Relaxed structures from a DFT study of interstitial N at the coincidence interface of tetragonal MoSi2(110) with N-terminated TiN(111)

They can include metastable forms and reference structures, such as a clean host or a free molecule. Learned potentials proposed many of the starting structures, and made any amorphous part.

A slab (Mo26N36Si52Ti27, net moment 1.7 μB), relaxed in r2SCAN with the first 30 atoms held:
141
Lattice="9.0347 0 0 4.4959 7.8367 0 0 0 35.65" pbc="T T F"
Ti 1.481 0.875 12.351
Ti 4.508 0.895 12.445
Ti 7.517 0.874 12.396
Ti 2.994 3.488 12.399
Ti 5.972 3.499 12.375
Ti 9.009 3.476 12.351
Ti 4.486 6.066 12.375
Ti 10.533 6.091 12.445
Ti 7.482 6.087 12.453
N 2.892 0.066 13.424
N 4.514 2.606 13.414
N 9.011 5.101 13.424
N 6.029 5.245 13.409
N 12.02 5.245 13.414
N 6.098 0.053 13.511
N 10.524 2.616 13.512
N 0.005 0.003 13.567
N 7.52 2.629 13.567
Mo 9.047 1.76 15.047
Si 2.433 0.372 15.161
Si 6.674 0.386 15.235
Si 2.192 3.023 15.203
Si 6.799 3.035 15.232
Si 9.047 4.551 15.161
Si 4.495 7.013 15.232
Mo 4.515 1.828 15.449
Mo 11.346 5.633 15.449
Mo 6.718 5.645 15.455
Si 4.536 4.381 15.595
Si 8.975 6.952 15.67
N 2.998 0.001 6.501
N 6.01 0.002 6.505
N 9.02 0.001 6.502
N 4.497 2.613 6.504
N 7.507 2.613 6.502
N 10.519 2.613 6.5
N 5.995 5.226 6.502
N 9.007 5.226 6.501
N 12.018 5.227 6.504
Ti 2.991 1.741 7.241
Ti 6 1.741 7.247
Ti 9.014 1.741 7.234
Ti 4.49 4.354 7.247
Ti 7.501 4.354 7.242
Ti 10.512 4.355 7.242
Ti 5.988 6.966 7.242
Ti 9 6.966 7.247
Ti 12.01 6.965 7.247
N 1.497 0.873 8.787
N 4.506 0.868 8.789
N 7.514 0.873 8.792
N 2.989 3.485 8.782
N 6.004 3.486 8.78
N 9.016 3.49 8.787
N 4.491 6.099 8.78
N 7.51 6.104 8.783
N 10.509 6.103 8.789
Ti 3.012 0.008 9.9
Ti 6.017 0.006 9.921
Ti 9.022 0 9.893
Ti 4.508 2.617 9.909
Ti 7.507 2.615 9.893
Ti 10.534 2.622 9.878
Ti 6.01 5.234 9.899
Ti 9.019 5.235 9.9
Ti 12.027 5.234 9.91
N 2.994 1.748 11.124
N 6.013 1.745 11.138
N 9.014 1.741 11.129
N 7.511 4.358 11.121
N 10.519 4.354 11.124
N 5.997 6.973 11.121
N 12.019 6.974 11.138
N 4.494 4.357 11.151
N 9.01 6.972 11.154
Si 10.125 2.385 17.501
Si 3.378 1.129 17.615
Si 7.935 1.117 17.558
Si 5.643 2.396 17.616
Mo 7.9 3.698 17.588
Si 10.174 4.994 17.615
Si 12.4 6.328 17.616
Mo 5.618 7.639 17.589
Mo 3.365 3.703 17.666
Si 5.654 5.028 17.668
Si 7.862 6.307 17.709
Mo 10.166 7.642 17.658
Si 2.241 0.446 19.872
Si 6.778 0.447 19.889
Mo 4.518 1.745 19.889
Mo 9.036 1.754 19.866
Si 2.258 3.061 19.884
Si 6.791 3.064 19.857
Si 4.482 4.349 19.891
Si 9.015 4.348 19.872
Mo 6.759 5.668 19.891
Mo 11.276 5.677 19.889
Si 4.516 6.992 19.857
Si 9.038 6.988 19.893
Si 3.397 1.112 22.149
Si 7.927 1.112 22.128
Si 5.631 2.404 22.134
Si 10.153 2.401 22.146
Mo 3.378 3.71 22.148
Mo 7.898 3.712 22.139
Si 10.169 5.02 22.149
Si 7.873 6.314 22.142
Si 12.401 6.315 22.134
Mo 5.629 7.63 22.139
Mo 10.15 7.632 22.142
Si 5.636 5.018 22.164
Si 2.236 0.428 24.407
Si 6.793 0.455 24.367
Mo 4.512 1.764 24.405
Mo 9.044 1.759 24.395
Si 6.767 3.063 24.415
Si 8.998 4.353 24.406
Mo 6.75 5.663 24.4
Mo 11.289 5.662 24.405
Si 4.503 6.972 24.415
Si 9.033 6.985 24.372
Si 2.267 3.067 24.492
Si 4.482 4.35 24.465
Mo 10.18 7.65 26.528
Si 3.457 1.021 26.575
Si 7.895 1.094 26.625
Mo 7.883 3.732 26.616
Si 10.119 5.117 26.575
Mo 5.639 7.607 26.616
Si 5.633 2.424 26.731
Mo 3.34 3.689 26.735
Si 5.619 5.008 26.706
Si 7.88 6.318 26.654
Si 12.419 6.307 26.731
Si 9.989 2.306 26.755
Si 4.627 0.639 28.707
Mo 2.443 1.654 28.653
Mo 10.162 3.923 28.654
Si 10.37 6.322 28.707
Si 7.924 5.022 28.788
Si 6.778 7.002 28.789
